Relaxed structures from a DFT study of SiICH2CHCH2 adsorbed on Si-terminated MnP-type RhSi(011) (axes b < a < c)

They can include metastable forms and reference structures, such as a clean host or a free molecule. Learned potentials proposed many of the starting structures, and made any amorphous part.

A slab (C3H5IRh48Si49), relaxed in rev-vdW-DF2 with the first 48 atoms held:
106
Lattice="13.2151 0 0 -5.5688 11.9845 0 0 0 22.5" pbc="T T F"
Si 12.645 1.027 6
Si 5.431 1.414 6
Si 7.949 4.023 6
Si 0.735 4.41 6
Si 3.253 7.019 6
Si 9.255 7.406 6
Si -1.443 10.016 6
Si 4.559 10.403 6
Rh 10.353 0.718 6.726
Rh 1.421 2.201 6.726
Rh 5.657 3.714 6.726
Rh 9.94 5.197 6.726
Rh 0.961 6.71 6.726
Rh 5.244 8.194 6.726
Rh -3.735 9.707 6.726
Rh 0.548 11.19 6.726
Rh 3.475 0.243 6.992
Rh 7.711 1.756 6.992
Rh -1.221 3.239 6.992
Rh 3.015 4.752 6.992
Rh 7.298 6.235 6.992
Rh -1.681 7.748 6.992
Rh 2.602 9.231 6.992
Rh 6.838 10.744 6.992
Si 3.701 2.543 7.718
Si 9.702 2.93 7.718
Si -0.995 5.539 7.718
Si 5.006 5.926 7.718
Si 7.524 8.535 7.718
Si 0.31 8.922 7.718
Si 2.828 11.531 7.718
Si -4.386 11.918 7.718
Si 0.161 2.173 8.795
Si 6.162 2.559 8.795
Si 8.68 5.169 8.795
Si 1.466 5.556 8.795
Si 3.984 8.165 8.795
Si -3.23 8.552 8.795
Si -0.712 11.161 8.795
Si 5.289 11.548 8.795
Rh 6.848 0.35 9.521
Rh 11.084 1.863 9.521
Rh 2.152 3.346 9.521
Rh 6.388 4.859 9.521
Rh -2.544 6.343 9.521
Rh 1.692 7.856 9.521
Rh 5.975 9.339 9.521
Rh -3.004 10.852 9.521
Rh 4.228 1.392 9.719
Rh 8.44 2.916 9.73
Rh 8.047 7.389 9.736
Rh -0.954 8.911 9.74
Rh 3.352 10.386 9.737
Rh -0.483 4.385 9.768
Rh 3.744 5.904 9.767
Rh 7.589 11.933 9.774
Si 1.97 1.093 10.444
Si 9.102 0.712 10.476
Si 4.423 3.693 10.486
Si 10.429 4.087 10.471
Si -0.274 6.704 10.48
Si 5.767 7.071 10.467
Si 8.244 9.694 10.506
Si 1.056 10.073 10.48
Si 11.631 0.749 11.618
Si 0.974 3.4 11.61
Si 2.31 6.802 11.643
Si 5.578 0.46 11.663
Si 7.007 3.77 11.669
Si 9.443 6.439 11.665
Si 4.746 9.436 11.666
Si -2.403 9.776 11.673
Rh 3.258 0.167 12.245
Rh 7.678 1.566 12.263
Rh 7.15 6.133 12.258
Rh -1.687 7.56 12.282
Rh 2.436 9.157 12.274
Rh 6.819 10.539 12.306
Rh -1.318 3.106 12.373
Rh 2.912 4.594 12.357
Rh 0.624 1.094 12.495
Rh 4.952 2.625 12.486
Rh 9.264 4.12 12.509
Rh 0.317 5.62 12.485
Rh 4.54 7.126 12.469
Rh 8.838 8.617 12.521
Rh -0.178 10.152 12.491
Rh 4.11 11.61 12.474
Si 5.24 4.91 13.023
Si 0.535 7.948 13.024
Si 6.522 8.307 13.044
Si 9.887 1.911 13.147
Si -1.991 5.337 13.051
Si -4.161 10.919 13.104
Si 1.804 11.333 13.05
Si 2.682 2.295 13.301
Si -0.344 2.197 14.295
C 2.212 4.589 14.426
H 1.188 5.011 14.508
H 2.884 5.286 14.941
C 2.223 3.156 14.97
C 0.901 2.744 15.626
H 3.066 3.023 15.672
I 10.891 1.293 15.769
H 1.035 1.844 16.254
H 0.493 3.536 16.279

A slab (C3H5IRh48Si49), relaxed in rev-vdW-DF2 with the first 48 atoms held:
106
Lattice="13.2151 0 0 -5.5688 11.9845 0 0 0 22.5" pbc="T T F"
Si 12.645 1.027 6
Si 5.431 1.414 6
Si 7.949 4.023 6
Si 0.735 4.41 6
Si 3.253 7.019 6
Si 9.255 7.406 6
Si -1.443 10.016 6
Si 4.559 10.403 6
Rh 10.353 0.718 6.726
Rh 1.421 2.201 6.726
Rh 5.657 3.714 6.726
Rh 9.94 5.197 6.726
Rh 0.961 6.71 6.726
Rh 5.244 8.194 6.726
Rh -3.735 9.707 6.726
Rh 0.548 11.19 6.726
Rh 3.475 0.243 6.992
Rh 7.711 1.756 6.992
Rh -1.221 3.239 6.992
Rh 3.015 4.752 6.992
Rh 7.298 6.235 6.992
Rh -1.681 7.748 6.992
Rh 2.602 9.231 6.992
Rh 6.838 10.744 6.992
Si 3.701 2.543 7.718
Si 9.702 2.93 7.718
Si -0.995 5.539 7.718
Si 5.006 5.926 7.718
Si 7.524 8.535 7.718
Si 0.31 8.922 7.718
Si 2.828 11.531 7.718
Si -4.386 11.918 7.718
Si 0.161 2.173 8.795
Si 6.162 2.559 8.795
Si 8.68 5.169 8.795
Si 1.466 5.556 8.795
Si 3.984 8.165 8.795
Si -3.23 8.552 8.795
Si -0.712 11.161 8.795
Si 5.289 11.548 8.795
Rh 6.848 0.35 9.521
Rh 11.084 1.863 9.521
Rh 2.152 3.346 9.521
Rh 6.388 4.859 9.521
Rh -2.544 6.343 9.521
Rh 1.692 7.856 9.521
Rh 5.975 9.339 9.521
Rh -3.004 10.852 9.521
Rh 4.219 1.399 9.736
Rh 8.441 2.914 9.742
Rh 8.05 7.391 9.73
Rh -0.956 8.912 9.715
Rh 7.569 11.907 9.736
Rh -0.456 4.42 9.789
Rh 3.767 5.939 9.787
Rh 3.341 10.386 9.756
Si 1.028 10.085 10.446
Si 9.125 0.701 10.519
Si 1.932 1.072 10.481
Si 4.426 3.699 10.501
Si 10.45 4.074 10.495
Si -0.272 6.729 10.477
Si 5.775 7.08 10.451
Si 8.258 9.698 10.485
Si 2.235 6.752 11.628
Si 4.758 9.46 11.589
Si 5.613 0.46 11.652
Si 11.695 0.79 11.665
Si 0.91 3.397 11.66
Si 6.992 3.775 11.668
Si 9.422 6.437 11.665
Si -2.384 9.76 11.651
Rh 7.092 6.164 12.245
Rh -1.678 7.541 12.222
Rh 3.327 0.145 12.259
Rh 7.705 1.565 12.295
Rh -1.406 3.138 12.307
Rh 3.001 4.55 12.286
Rh 2.455 9.075 12.275
Rh 6.839 10.557 12.274
Rh 0.715 1.129 12.503
Rh 5.009 2.628 12.527
Rh 9.212 4.163 12.502
Rh 0.334 5.528 12.509
Rh 8.835 8.615 12.502
Rh -0.15 10.113 12.471
Rh 4.47 7.159 12.62
Rh 4.132 11.582 12.576
Si 6.541 8.32 13.015
Si 1.786 11.326 13.041
Si 9.918 1.943 13.057
Si 2.712 2.301 13.051
Si 5.222 4.931 13.078
Si -2 5.346 13.066
Si -4.134 10.912 13.053
Si 0.463 7.93 13.265
Si 3.373 8.422 14.297
H 2.131 5.451 14.595
C 1.086 5.782 14.557
C 0.926 7.22 15.002
H 0.443 5.049 15.061
I 4.633 10.412 15.369
H 0.033 7.34 15.639
C 2.158 7.854 15.656
H 1.881 8.767 16.21
H 2.649 7.171 16.372

A slab (C3H5IRh48Si49), relaxed in rev-vdW-DF2 with the first 48 atoms held:
106
Lattice="13.2151 0 0 -5.5688 11.9845 0 0 0 22.5" pbc="T T F"
Si 12.645 1.027 6
Si 5.431 1.414 6
Si 7.949 4.023 6
Si 0.735 4.41 6
Si 3.253 7.019 6
Si 9.255 7.406 6
Si -1.443 10.016 6
Si 4.559 10.403 6
Rh 10.353 0.718 6.726
Rh 1.421 2.201 6.726
Rh 5.657 3.714 6.726
Rh 9.94 5.197 6.726
Rh 0.961 6.71 6.726
Rh 5.244 8.194 6.726
Rh -3.735 9.707 6.726
Rh 0.548 11.19 6.726
Rh 3.475 0.243 6.992
Rh 7.711 1.756 6.992
Rh -1.221 3.239 6.992
Rh 3.015 4.752 6.992
Rh 7.298 6.235 6.992
Rh -1.681 7.748 6.992
Rh 2.602 9.231 6.992
Rh 6.838 10.744 6.992
Si 3.701 2.543 7.718
Si 9.702 2.93 7.718
Si -0.995 5.539 7.718
Si 5.006 5.926 7.718
Si 7.524 8.535 7.718
Si 0.31 8.922 7.718
Si 2.828 11.531 7.718
Si -4.386 11.918 7.718
Si 0.161 2.173 8.795
Si 6.162 2.559 8.795
Si 8.68 5.169 8.795
Si 1.466 5.556 8.795
Si 3.984 8.165 8.795
Si -3.23 8.552 8.795
Si -0.712 11.161 8.795
Si 5.289 11.548 8.795
Rh 6.848 0.35 9.521
Rh 11.084 1.863 9.521
Rh 2.152 3.346 9.521
Rh 6.388 4.859 9.521
Rh -2.544 6.343 9.521
Rh 1.692 7.856 9.521
Rh 5.975 9.339 9.521
Rh -3.004 10.852 9.521
Rh 4.246 1.405 9.675
Rh 8.439 2.921 9.729
Rh 3.744 5.904 9.748
Rh 8.052 7.403 9.747
Rh -0.96 8.917 9.737
Rh 3.356 10.383 9.726
Rh 7.563 11.905 9.729
Rh -0.479 4.387 9.764
Si 1.963 1.106 10.345
Si 9.096 0.711 10.464
Si 4.409 3.696 10.523
Si 10.429 4.093 10.471
Si -0.271 6.708 10.476
Si 5.759 7.074 10.487
Si 1.061 10.061 10.47
Si 8.249 9.699 10.579
Si 5.604 0.454 11.638
Si 11.595 0.718 11.59
Si 0.995 3.395 11.681
Si 6.997 3.776 11.682
Si 9.43 6.497 11.695
Si 2.333 6.733 11.684
Si 4.776 9.428 11.679
Si -2.453 9.81 11.753
Rh 3.298 0.165 12.026
Rh 2.444 9.134 12.247
Rh 0.589 1.058 12.305
Rh 7.688 1.559 12.252
Rh 2.996 4.509 12.328
Rh 7.148 6.149 12.27
Rh -1.681 7.574 12.272
Rh 6.838 10.54 12.348
Rh -1.332 3.102 12.361
Rh 4.988 2.594 12.509
Rh 9.256 4.136 12.503
Rh 0.316 5.599 12.47
Rh 4.551 7.132 12.504
Rh -0.172 10.141 12.472
Rh 4.102 11.594 12.457
Rh 8.871 8.69 12.618
Si -1.986 5.34 13.026
Si 0.553 7.918 13.014
Si 1.805 11.314 13.041
Si 9.884 1.916 13.123
Si 5.22 4.902 13.071
Si 6.543 8.324 13.096
Si 2.712 2.078 13.322
Si -4.083 11.148 13.426
Si -0.348 2.011 14.198
C 2.215 1.48 15.127
C -3.558 11.906 15.159
H -2.61 11.418 15.441
C 0.962 2.275 15.559
H 1.188 3.354 15.622
I 10.84 1.084 15.65
H 3.046 1.739 15.808
H -4.3 11.642 15.936
H 0.577 1.954 16.54
